Relaxed surfaces of Pd2NbTe3 (P21/m)

Miller indices refer to the conventional cell with roughly a = 7.8 Å, b = 3.8 Å, c = 10.8 Å, beta = 105.6°. A slab's termination, or an adsorbate's site, needn't be the most stable one. Unless it was free, the lattice is the bulk crystal's, which may come from another functional.

A (10-1) slab with SH added as an adsorbate (HNb4Pd8STe12), relaxed in r2SCAN with the first 12 atoms held:
26
Lattice="7.6552 0 0 0 11.4183 0 0 0 18.7843" pbc="T T F"
Te 2.871 4.603 6.17
Te 6.698 4.603 6.17
Te 0.957 8.562 6.164
Te 4.785 8.562 6.164
Te 2.871 0.512 6.405
Te 6.698 0.512 6.405
Pd 2.871 7.036 7.259
Pd 6.698 7.036 7.259
Nb 2.871 9.733 8.041
Nb 6.698 9.733 8.041
Pd 2.871 2.756 8.083
Pd 6.698 2.756 8.083
Pd 0.959 0.612 8.209
Pd 4.782 0.608 8.209
Nb 0.996 5.003 8.244
Nb 4.75 5.004 8.253
Pd 4.757 7.752 9.047
Pd 0.986 7.748 9.058
Te 0.945 2.832 9.897
Te 4.797 2.825 9.899
Te 6.692 6.22 9.988
Te 2.874 6.166 10.143
Te 0.953 10.19 10.115
Te 4.79 10.187 10.117
S 6.611 5.672 12.42
H 7.319 6.767 12.748
